Relaxed structures from a DFT study of the Σ13 (320)[001] symmetric tilt grain boundary in L12 Al3Sc

They can include metastable forms and reference structures, such as a clean host or a free molecule. Learned potentials proposed many of the starting structures, and made any amorphous part.

One form of the boundary (60 Al and 20 Sc atoms), relaxed in r2SCAN:
80
Lattice="4.0866 0 0 0 14.7345 0 0 0 23.3759" pbc="T T T"
Sc 2.043 11.88 0.059
Al 2.043 0 0.432
Al 0 7.367 0.432
Sc 2.043 2.854 0.806
Al 0 10.19 1.199
Al 2.043 5.687 1.471
Al 0 13.009 1.692
Al 0 1.114 2.024
Sc 2.043 8.478 2.223
Al 0 4.041 2.462
Al 2.043 11.285 2.962
Al 0 6.817 3.325
Sc 2.043 14.125 3.325
Al 2.043 2.276 3.566
Al 0 9.652 4.091
Sc 2.043 5.098 4.286
Al 0 12.385 4.726
Al 0 0.544 4.858
Al 0 3.363 5.029
Al 2.043 7.905 5.009
Sc 2.043 1.859 6.276
Al 0 6.056 6.276
Sc 2.043 10.658 6.276
Al 2.043 13.711 6.276
Al 0 3.363 7.524
Al 2.043 7.905 7.544
Al 0 0.544 7.695
Al 0 12.385 7.827
Sc 2.043 5.098 8.267
Al 0 9.652 8.462
Al 2.043 2.276 8.987
Al 0 6.817 9.228
Sc 2.043 14.125 9.228
Al 2.043 11.285 9.591
Al 0 4.041 10.091
Sc 2.043 8.478 10.33
Al 0 1.114 10.529
Al 0 13.009 10.861
Al 2.043 5.687 11.082
Al 0 10.19 11.354
Sc 2.043 2.854 11.747
Al 2.043 0 12.12
Al 0 7.367 12.12
Sc 2.043 11.88 12.494
Al 0 4.544 12.887
Al 2.043 9.048 13.159
Al 0 1.726 13.379
Al 0 13.621 13.712
Sc 2.043 6.257 13.911
Al 0 10.694 14.15
Al 2.043 3.449 14.65
Sc 2.043 0.61 15.013
Al 0 7.917 15.012
Al 2.043 12.459 15.254
Al 0 5.082 15.779
Sc 2.043 9.637 15.973
Al 0 2.349 16.414
Al 0 14.191 16.546
Al 2.043 6.829 16.697
Al 0 11.371 16.716
Al 2.043 1.024 17.964
Sc 2.043 4.077 17.964
Al 0 8.679 17.964
Sc 2.043 12.875 17.964
Al 2.043 6.829 19.232
Al 0 11.371 19.212
Al 0 14.191 19.383
Al 0 2.349 19.515
Sc 2.043 9.637 19.955
Al 0 5.082 20.15
Al 2.043 12.459 20.675
Sc 2.043 0.61 20.916
Al 0 7.917 20.916
Al 2.043 3.449 21.279
Al 0 10.694 21.779
Sc 2.043 6.257 22.018
Al 0 13.621 22.217
Al 0 1.726 22.549
Al 2.043 9.048 22.77
Al 0 4.544 23.042

One form of the boundary (66 Al and 22 Sc atoms), relaxed in r2SCAN:
88
Lattice="4.0866 0 0 0 14.7345 0 0 0 25.4425" pbc="T T T"
Al 1.022 6.502 0.013
Sc 3.065 1.994 0.49
Al 1.022 9.354 0.544
Al 3.065 4.801 1.146
Al 1.022 12.167 1.105
Al 1.022 0.28 1.578
Sc 3.065 7.646 1.695
Al 1.022 3.097 2.271
Al 3.065 10.494 2.309
Sc 3.065 13.316 2.762
Al 1.022 5.907 2.858
Al 3.065 1.432 3.22
Al 1.022 8.837 3.346
Sc 3.065 4.163 4.029
Al 1.022 11.649 4.157
Al 1.022 14.45 4.338
Al 3.065 6.988 4.448
Sc 3.065 9.881 5.237
Al 3.065 0.678 5.626
Al 1.022 5.372 5.749
Al 3.065 12.739 5.761
Al 1.022 8.045 5.883
Sc 1.022 2.514 6.273
Al 1.022 14.355 7.061
Al 3.065 7.083 7.171
Al 3.065 4.282 7.353
Sc 1.022 11.53 7.48
Al 3.065 1.47 8.164
Al 1.022 8.799 8.29
Sc 1.022 5.948 8.747
Al 3.065 13.274 8.652
Al 1.022 3.127 9.201
Al 3.065 10.464 9.239
Sc 1.022 0.279 9.814
Al 3.065 7.647 9.931
Al 3.065 4.8 10.405
Al 1.022 12.169 10.363
Al 3.065 1.987 10.966
Sc 1.022 9.362 11.02
Al 3.065 13.869 11.496
Al 1.022 6.516 11.587
Sc 1.022 3.684 12.115
Al 3.065 11.051 12.115
Al 1.022 0.851 12.644
Al 3.065 8.233 12.734
Sc 1.022 12.74 13.211
Al 3.065 5.38 13.265
Al 3.065 2.567 13.826
Al 1.022 9.933 13.867
Al 3.065 14.455 14.3
Sc 1.022 7.088 14.417
Al 1.022 4.24 15.03
Al 3.065 11.638 14.992
Sc 1.022 1.419 15.484
Al 3.065 8.828 15.579
Al 1.022 13.303 15.941
Al 3.065 5.897 16.067
Sc 1.022 10.572 16.751
Al 3.065 3.085 16.878
Al 3.065 0.284 17.06
Al 1.022 7.746 17.17
Sc 1.022 4.853 17.958
Al 1.022 14.056 18.348
Al 1.022 1.996 18.482
Al 3.065 9.363 18.47
Al 3.065 6.689 18.604
Sc 3.065 12.22 18.994
Al 3.065 0.379 19.782
Al 1.022 7.651 19.892
Al 1.022 10.452 20.074
Sc 3.065 3.204 20.201
Al 1.022 13.264 20.885
Al 3.065 5.936 21.011
Al 1.022 1.46 21.373
Sc 3.065 8.786 21.468
Al 3.065 11.607 21.922
Al 1.022 4.271 21.96
Sc 3.065 14.455 22.535
Al 1.022 7.087 22.652
Al 3.065 2.566 23.085
Al 1.022 9.935 23.126
Sc 3.065 5.373 23.741
Al 1.022 12.748 23.687
Al 1.022 0.865 24.218
Al 3.065 8.218 24.308
Al 1.022 3.684 24.837
Sc 3.065 11.051 24.837
Al 3.065 13.883 25.365

One form of the boundary (126 Al and 42 Sc atoms), relaxed in r2SCAN:
168
Lattice="8.1732 0 0 0 14.7345 0 0 0 24.7879" pbc="T T T"
Sc 7.151 1.969 0.53
Sc 3.064 1.964 0.562
Al 1.021 9.346 0.577
Al 5.108 9.349 0.574
Al 3.065 4.773 1.128
Al 7.151 4.771 1.127
Al 1.019 12.142 1.121
Al 5.109 12.138 1.119
Sc 3.064 7.632 1.624
Sc 7.151 7.632 1.626
Al 1.017 0.279 1.669
Al 5.111 0.282 1.676
Al 3.051 10.457 2.32
Al 7.163 10.456 2.321
Al 1.019 3.03 2.38
Al 5.11 3.042 2.367
Sc 3.067 13.279 2.729
Sc 7.147 13.272 2.739
Al 1.02 5.949 2.813
Al 5.108 5.95 2.811
Al 1.021 8.79 3.43
Al 5.107 8.791 3.418
Al 3.062 1.406 3.586
Al 7.152 1.408 3.574
Sc 3.067 4.259 3.984
Sc 7.149 4.261 3.994
Al 5.106 11.609 4.037
Al 1.021 11.602 4.12
Al 3.064 7.123 4.334
Al 7.151 7.126 4.334
Al 1.02 14.46 4.371
Al 5.107 14.473 4.38
Sc 3.093 9.856 5.354
Sc 7.121 9.856 5.356
Al 3.093 12.889 5.58
Al 7.121 12.888 5.584
Al 1.023 5.526 5.667
Al 5.106 5.522 5.669
Sc 1.022 2.468 5.875
Sc 5.108 2.469 5.872
Al 3.071 7.126 6.857
Al 7.146 7.125 6.855
Al 5.103 11.471 6.922
Al 5.108 14.385 6.908
Al 1.022 14.5 6.9
Al 3.063 4.266 7.115
Al 7.154 4.265 7.114
Sc 1.023 11.649 7.216
Al 1.02 8.818 7.645
Al 5.11 8.817 7.653
Al 3.068 1.429 7.798
Al 7.149 1.43 7.796
Al 3.089 13.314 8.39
Al 7.128 13.314 8.387
Sc 5.108 5.942 8.508
Sc 1.022 5.978 8.506
Al 3.123 10.458 8.783
Al 7.095 10.46 8.786
Al 1.02 3.131 8.884
Al 5.11 3.116 8.879
Sc 1.021 0.317 9.599
Sc 5.11 0.317 9.597
Al 3.068 7.69 9.553
Al 7.149 7.691 9.551
Al 5.108 12.157 9.983
Al 3.061 4.803 10.094
Al 7.156 4.806 10.096
Al 1.023 12.185 10.058
Al 3.065 2.012 10.636
Al 7.152 2.012 10.64
Sc 1.022 9.377 10.645
Sc 5.109 9.354 10.677
Al 3.073 13.889 11.235
Al 7.145 13.891 11.238
Al 1.023 6.542 11.253
Al 5.107 6.535 11.251
Sc 1.021 3.696 11.804
Sc 5.11 3.698 11.796
Al 3.074 11.071 11.791
Al 7.144 11.071 11.788
Al 1.027 0.865 12.367
Al 5.105 0.86 12.361
Al 3.061 8.249 12.362
Al 7.156 8.247 12.362
Sc 1.022 12.766 12.924
Al 3.065 5.386 12.968
Al 7.152 5.389 12.971
Sc 5.109 12.77 12.956
Al 3.064 2.597 13.513
Al 7.154 2.592 13.515
Al 1.022 9.963 13.521
Al 5.109 9.962 13.522
Sc 1.022 7.102 14.02
Sc 5.109 7.102 14.018
Al 3.062 14.453 14.07
Al 7.156 14.456 14.063
Al 1.01 4.278 14.715
Al 5.122 4.278 14.714
Al 3.063 11.692 14.761
Al 7.155 11.705 14.774
Sc 1.026 1.462 15.133
Sc 5.106 1.455 15.123
Al 3.065 8.784 15.205
Al 7.153 8.786 15.207
Al 3.066 5.943 15.812
Al 7.153 5.945 15.824
Al 1.021 13.327 15.968
Al 5.111 13.328 15.98
Al 3.067 3.125 16.431
Sc 1.024 10.473 16.388
Sc 5.107 10.475 16.378
Al 7.152 3.132 16.514
Al 1.022 7.609 16.728
Al 5.109 7.611 16.728
Al 3.066 0.261 16.774
Al 7.153 0.275 16.764
Sc 1.052 4.878 17.75
Sc 5.081 4.879 17.747
Al 1.052 1.846 17.978
Al 5.081 1.845 17.974
Al 3.067 9.212 18.063
Al 7.15 9.208 18.061
Sc 3.065 12.265 18.266
Sc 7.152 12.267 18.269
Al 1.027 7.609 19.249
Al 7.151 0.235 19.294
Al 3.066 0.349 19.302
Al 3.07 3.264 19.316
Al 5.102 7.608 19.25
Al 1.019 10.47 19.508
Al 5.111 10.468 19.509
Sc 7.15 3.085 19.61
Al 3.064 5.917 20.047
Al 7.153 5.916 20.039
Al 1.024 13.305 20.19
Al 5.106 13.305 20.192
Al 1.046 1.421 20.781
Al 5.084 1.421 20.784
Sc 3.065 8.792 20.902
Sc 7.151 8.756 20.9
Al 1.078 4.275 21.18
Al 5.051 4.276 21.177
Al 3.063 11.619 21.273
Al 7.153 11.604 21.278
Al 1.024 7.043 21.945
Al 5.105 7.044 21.947
Sc 3.063 14.418 21.991
Sc 7.153 14.418 21.993
Al 3.065 2.578 22.377
Al 7.15 2.549 22.452
Al 1.018 9.928 22.49
Al 5.112 9.931 22.488
Sc 7.151 5.358 23.039
Al 1.021 12.722 23.034
Al 5.108 12.722 23.03
Sc 3.064 5.381 23.071
Al 1.029 0.843 23.631
Al 5.1 0.845 23.629
Al 3.066 8.2 23.645
Al 7.15 8.192 23.647
Al 1.03 3.664 24.182
Al 5.099 3.664 24.185
Sc 3.063 11.036 24.19
Sc 7.153 11.038 24.198
Al 1.017 6.488 24.756
Al 5.112 6.485 24.756
Al 3.068 13.874 24.755
Al 7.147 13.87 24.761

One form of the boundary (72 Al and 24 Sc atoms), relaxed in r2SCAN:
96
Lattice="4.0866 0 0 0 14.7345 0 0 0 28.0138" pbc="T T T"
Al 2.043 12.521 0.214
Al 0 5.006 0.606
Sc 2.043 0.563 0.926
Al 0 7.972 1.038
Al 0 10.839 1.452
Al 2.043 3.352 1.616
Al 0 13.611 2.019
Sc 2.043 6.218 2.22
Al 2.043 9.112 2.643
Al 0 1.663 2.699
Sc 2.043 11.947 3.176
Al 0 4.488 3.349
Al 2.043 0 3.825
Al 0 7.367 3.825
Al 0 10.247 4.301
Sc 2.043 2.788 4.474
Al 2.043 5.622 5.007
Al 0 13.071 4.95
Sc 2.043 8.516 5.43
Al 0 1.124 5.631
Al 2.043 11.383 6.033
Al 0 3.896 6.198
Al 0 6.762 6.612
Sc 2.043 14.172 6.723
Al 0 9.729 7.043
Al 2.043 2.213 7.436
Sc 2.043 5.041 7.867
Al 0 12.515 7.874
Al 2.043 7.939 8.141
Al 0 0.607 8.598
Sc 2.043 10.779 8.848
Al 0 3.3 9.249
Al 0 6.192 9.412
Al 0 9.028 9.587
Al 2.043 13.603 9.55
Sc 2.043 1.603 10.828
Al 2.043 4.624 10.828
Sc 2.043 7.511 10.828
Al 0 11.75 10.828
Al 0 9.028 12.069
Al 2.043 13.603 12.106
Al 0 6.192 12.245
Al 0 3.3 12.407
Sc 2.043 10.779 12.808
Al 0 0.607 13.059
Al 2.043 7.939 13.515
Sc 2.043 5.041 13.79
Al 0 12.515 13.782
Al 2.043 2.213 14.221
Al 0 9.729 14.613
Sc 2.043 14.172 14.933
Al 0 6.762 15.045
Al 0 3.896 15.458
Al 2.043 11.383 15.623
Al 0 1.124 16.025
Sc 2.043 8.516 16.227
Al 2.043 5.622 16.65
Al 0 13.071 16.706
Sc 2.043 2.788 17.183
Al 0 10.247 17.355
Al 2.043 0 17.832
Al 0 7.367 17.832
Al 0 4.488 18.308
Sc 2.043 11.947 18.481
Al 0 1.663 18.957
Al 2.043 9.112 19.014
Sc 2.043 6.218 19.437
Al 0 13.611 19.638
Al 2.043 3.352 20.04
Al 0 10.839 20.205
Al 0 7.972 20.619
Sc 2.043 0.563 20.73
Al 0 5.006 21.05
Al 2.043 12.521 21.443
Al 0 2.219 21.881
Sc 2.043 9.694 21.874
Al 2.043 6.796 22.148
Al 0 14.127 22.605
Sc 2.043 3.955 22.855
Al 0 11.434 23.256
Al 0 8.543 23.419
Al 2.043 1.131 23.557
Al 0 5.707 23.594
Al 0 2.984 24.835
Sc 2.043 7.224 24.835
Al 2.043 10.111 24.835
Sc 2.043 13.131 24.835
Al 2.043 1.131 26.113
Al 0 5.707 26.076
Al 0 8.543 26.251
Al 0 11.434 26.414
Sc 2.043 3.955 26.815
Al 0 14.127 27.066
Al 2.043 6.796 27.522
Al 0 2.219 27.789
Sc 2.043 9.694 27.797

The cleaved cell (126 Al and 42 Sc atoms), relaxed in r2SCAN:
168
Lattice="8.1732 0 0 0 14.7345 0 0 0 37.7879" pbc="T T F"
Al 1.064 5.252 6.535
Sc 1.048 2.349 7.115
Sc 5.135 2.4 7.139
Al 2.402 14.346 7.107
Al 7.86 14.349 7.106
Al 3.775 11.894 7.156
Al 6.488 11.892 7.157
Al 2.979 7.122 7.654
Al 7.283 7.117 7.67
Al 5.132 14.249 7.767
Al 3.08 4.211 8.112
Al 7.19 4.218 8.099
Sc 1.045 11.764 8.097
Al 5.134 8.689 8.581
Al 1.044 8.795 8.691
Al 3.133 1.489 8.874
Al 7.136 1.494 8.875
Sc 5.132 5.921 9.282
Sc 1.048 5.965 9.421
Al 3.179 13.272 9.471
Al 7.086 13.273 9.471
Al 3.19 10.512 9.67
Al 7.077 10.512 9.674
Al 1.046 3.125 9.894
Al 5.135 3.153 9.897
Sc 1.046 0.269 10.369
Al 3.087 7.68 10.407
Al 7.179 7.68 10.412
Sc 5.134 0.359 10.569
Al 3.095 4.814 11.018
Al 7.171 4.818 11.017
Al 1.046 12.197 10.992
Al 5.133 12.191 11.038
Sc 5.132 9.37 11.534
Al 3.068 1.996 11.639
Al 7.198 1.997 11.642
Sc 1.048 9.406 11.554
Al 5.131 6.539 12.113
Al 1.048 6.547 12.153
Al 3.085 13.898 12.196
Al 7.18 13.898 12.198
Al 3.1 11.086 12.712
Al 7.165 11.084 12.711
Sc 1.045 3.707 12.76
Sc 5.135 3.706 12.753
Al 3.091 8.255 13.244
Al 7.173 8.254 13.244
Al 1.051 0.849 13.28
Al 5.127 0.861 13.322
Al 3.088 5.392 13.886
Al 7.178 5.397 13.89
Sc 1.045 12.762 13.88
Sc 5.133 12.772 13.928
Al 1.046 9.963 14.427
Al 5.133 9.963 14.432
Al 3.087 2.603 14.455
Al 7.178 2.598 14.456
Sc 1.046 7.113 14.918
Sc 5.131 7.111 14.908
Al 3.081 14.452 15.02
Al 7.183 14.452 15.016
Al 1.034 4.288 15.648
Al 5.143 4.287 15.642
Al 3.086 11.693 15.696
Al 7.178 11.699 15.706
Sc 1.047 1.469 16.071
Sc 5.13 1.464 16.072
Al 3.09 8.785 16.112
Al 7.174 8.789 16.114
Al 3.089 5.952 16.726
Al 7.174 5.955 16.741
Al 1.041 13.33 16.903
Al 5.136 13.327 16.915
Sc 1.05 10.473 17.307
Sc 5.128 10.473 17.302
Al 3.087 3.135 17.367
Al 7.177 3.14 17.453
Al 1.045 7.613 17.647
Al 5.131 7.61 17.643
Al 3.087 0.263 17.715
Al 7.176 0.279 17.706
Sc 1.071 4.885 18.674
Sc 5.105 4.883 18.678
Al 5.102 1.849 18.914
Al 1.073 1.85 18.912
Al 3.089 9.214 18.983
Al 7.175 9.209 18.98
Sc 3.093 12.268 19.201
Sc 7.17 12.273 19.204
Al 7.174 0.241 20.232
Al 3.088 0.352 20.238
Al 1.051 7.616 20.175
Al 5.126 7.613 20.171
Al 3.087 3.273 20.252
Al 1.044 10.471 20.433
Al 5.134 10.467 20.435
Sc 7.172 3.096 20.542
Al 3.088 5.924 20.973
Al 7.176 5.921 20.97
Al 1.048 13.309 21.126
Al 5.129 13.31 21.13
Al 1.07 1.431 21.709
Al 5.107 1.429 21.712
Sc 3.091 8.794 21.828
Sc 7.173 8.757 21.825
Al 1.103 4.29 22.098
Al 5.074 4.287 22.103
Al 3.088 11.617 22.204
Al 7.175 11.599 22.209
Al 1.048 7.049 22.883
Al 5.13 7.046 22.879
Sc 3.087 14.419 22.931
Sc 7.177 14.418 22.933
Al 3.089 2.586 23.302
Al 7.174 2.555 23.38
Al 1.041 9.92 23.425
Al 5.136 9.92 23.428
Sc 3.087 5.385 23.998
Sc 7.177 5.359 23.967
Al 1.046 12.718 23.962
Al 5.132 12.718 23.961
Al 1.052 0.851 24.557
Al 5.125 0.851 24.557
Al 3.088 8.19 24.587
Al 7.175 8.182 24.589
Al 1.054 3.68 25.107
Al 5.124 3.683 25.113
Sc 3.088 11.036 25.107
Sc 7.177 11.038 25.114
Al 1.042 6.465 25.722
Al 5.135 6.488 25.699
Al 3.089 13.872 25.69
Al 7.176 13.869 25.696
Sc 7.183 1.98 26.224
Sc 3.081 1.976 26.255
Al 1.045 9.326 26.256
Al 5.132 9.33 26.271
Al 1.044 12.15 26.837
Al 5.134 12.154 26.824
Al 3.079 4.785 26.853
Al 7.184 4.785 26.853
Al 5.136 0.267 27.342
Al 1.042 0.265 27.355
Sc 3.06 7.638 27.399
Sc 7.204 7.641 27.402
Al 5.136 3.065 27.993
Al 3.085 10.474 27.969
Al 7.18 10.471 27.973
Al 1.041 3.088 28.07
Al 5.134 5.947 28.507
Sc 3.096 13.292 28.492
Sc 7.169 13.283 28.502
Al 1.041 5.903 28.682
Al 5.132 8.69 29.128
Al 3.074 1.346 29.195
Al 7.188 1.353 29.172
Al 1.045 8.723 29.196
Sc 3.166 4.236 29.715
Sc 7.095 4.237 29.733
Al 1.045 11.596 29.716
Al 5.132 11.599 29.676
Al 1.043 14.501 30.038
Al 5.135 14.557 30.028
Al 3.081 7.067 30.261
Al 7.182 7.067 30.265
Sc 3.13 9.901 30.729
Sc 7.133 9.899 30.732
Al 5.131 5.614 31.253

The cleaved cell (126 Al and 42 Sc atoms), relaxed in r2SCAN:
168
Lattice="8.1732 0 0 0 14.7345 0 0 0 37.7879" pbc="T T F"
Al 1.024 5.501 6.538
Al 5.106 5.453 6.525
Sc 1.021 2.598 7.035
Sc 5.107 2.569 7.01
Al 3.068 7.087 7.553
Al 7.147 7.085 7.552
Al 5.106 14.425 7.598
Al 1.023 14.483 7.594
Al 3.068 4.303 8.101
Al 7.147 4.302 8.098
Sc 1.02 11.656 8.135
Al 5.106 11.697 8.227
Al 1.019 8.785 8.627
Al 5.109 8.871 8.603
Al 3.062 1.399 8.652
Al 7.153 1.398 8.651
Al 3.075 13.318 9.242
Al 7.139 13.319 9.241
Sc 1.021 5.984 9.378
Sc 5.107 5.994 9.356
Al 5.11 3.138 9.842
Al 3.073 10.526 9.8
Al 7.141 10.526 9.803
Al 1.018 3.144 9.861
Al 3.062 7.725 10.366
Al 7.152 7.725 10.366
Sc 1.021 0.309 10.46
Sc 5.107 0.322 10.459
Al 3.064 4.816 10.99
Al 7.15 4.82 10.991
Al 1.021 12.197 10.994
Al 5.107 12.203 11.011
Al 3.065 2.01 11.544
Al 7.15 2.01 11.548
Sc 1.021 9.379 11.582
Sc 5.107 9.371 11.585
Al 1.022 6.541 12.133
Al 5.106 6.546 12.122
Al 3.069 13.877 12.127
Al 7.146 13.876 12.129
Sc 1.02 3.695 12.724
Sc 5.109 3.705 12.716
Al 3.067 11.086 12.709
Al 7.147 11.085 12.709
Al 7.151 8.245 13.249
Al 1.026 0.854 13.261
Al 5.103 0.854 13.259
Al 3.064 8.247 13.25
Al 3.063 5.382 13.864
Al 7.153 5.385 13.867
Sc 1.021 12.771 13.865
Sc 5.108 12.775 13.896
Al 3.066 2.596 14.417
Al 7.15 2.592 14.417
Al 1.02 9.969 14.434
Al 5.108 9.967 14.431
Sc 1.022 7.103 14.897
Sc 5.107 7.102 14.894
Al 3.062 14.455 14.983
Al 7.154 14.457 14.977
Al 1.009 4.277 15.617
Al 5.12 4.277 15.615
Al 3.061 11.706 15.696
Al 7.154 11.715 15.708
Sc 1.023 1.461 16.032
Sc 5.107 1.456 16.028
Al 3.065 8.786 16.093
Al 7.151 8.789 16.097
Al 3.065 5.941 16.7
Al 7.151 5.944 16.712
Al 1.018 13.326 16.898
Al 5.111 13.328 16.906
Al 3.065 3.129 17.331
Sc 1.026 10.472 17.288
Sc 5.103 10.475 17.28
Al 7.151 3.134 17.418
Al 1.022 7.608 17.62
Al 5.108 7.609 17.617
Al 3.064 0.26 17.682
Al 7.153 0.275 17.674
Sc 1.047 4.88 18.644
Sc 5.083 4.88 18.644
Al 1.051 1.845 18.881
Al 5.079 1.845 18.88
Al 3.066 9.214 18.959
Al 7.15 9.208 18.955
Sc 3.063 12.267 19.166
Sc 7.153 12.27 19.168
Al 1.029 7.606 20.143
Al 5.101 7.607 20.142
Al 7.152 0.233 20.203
Al 3.065 0.35 20.21
Al 3.066 3.272 20.218
Al 1.02 10.468 20.402
Al 5.11 10.469 20.402
Sc 7.152 3.084 20.508
Al 3.065 5.917 20.927
Al 7.151 5.91 20.919
Al 1.024 13.301 21.098
Al 5.105 13.3 21.098
Al 1.044 1.421 21.688
Al 5.085 1.421 21.688
Sc 7.151 8.749 21.798
Sc 3.065 8.787 21.801
Al 1.08 4.282 22.053
Al 5.049 4.281 22.052
Al 3.065 11.614 22.165
Al 7.152 11.597 22.168
Al 1.026 7.037 22.839
Al 5.103 7.038 22.839
Sc 3.064 14.415 22.905
Sc 7.152 14.414 22.906
Al 7.152 2.549 23.345
Al 3.064 2.581 23.261
Al 1.018 9.918 23.385
Al 5.111 9.919 23.385
Sc 7.151 5.352 23.915
Al 1.022 12.71 23.929
Al 5.108 12.71 23.928
Sc 3.065 5.377 23.951
Al 1.028 0.838 24.536
Al 5.102 0.838 24.536
Al 3.065 8.179 24.55
Al 7.151 8.173 24.554
Al 1.029 3.674 25.081
Al 5.101 3.674 25.082
Sc 3.065 11.027 25.065
Sc 7.152 11.03 25.071
Al 1.019 6.463 25.681
Al 5.111 6.464 25.681
Al 3.065 13.872 25.657
Al 7.151 13.869 25.663
Sc 3.065 1.969 26.224
Sc 7.152 1.973 26.191
Al 1.021 9.331 26.25
Al 5.109 9.332 26.251
Al 3.065 4.788 26.803
Al 7.152 4.786 26.804
Al 1.02 12.142 26.795
Al 5.11 12.141 26.795
Al 1.019 0.295 27.408
Al 5.111 0.294 27.408
Sc 3.064 7.627 27.351
Sc 7.152 7.627 27.352
Al 3.064 10.464 27.932
Al 7.153 10.465 27.935
Al 1.015 3.099 27.984
Al 5.115 3.099 27.983
Sc 3.065 13.296 28.409
Sc 7.152 13.294 28.42
Al 1.02 5.936 28.586
Al 5.109 5.936 28.584
Al 7.152 1.376 29.14
Al 1.021 8.751 29.136
Al 5.108 8.752 29.132
Al 3.065 1.364 29.163
Sc 3.066 4.241 29.649
Sc 7.15 4.25 29.666
Al 1.023 11.632 29.69
Al 5.107 11.632 29.684
Al 3.066 7.084 30.213
Al 7.15 7.095 30.212
Al 1.019 14.403 30.236
Al 5.111 14.404 30.235
Sc 3.067 9.935 30.775
Sc 7.15 9.936 30.781
Al 3.068 12.818 31.259
Al 7.148 12.812 31.263
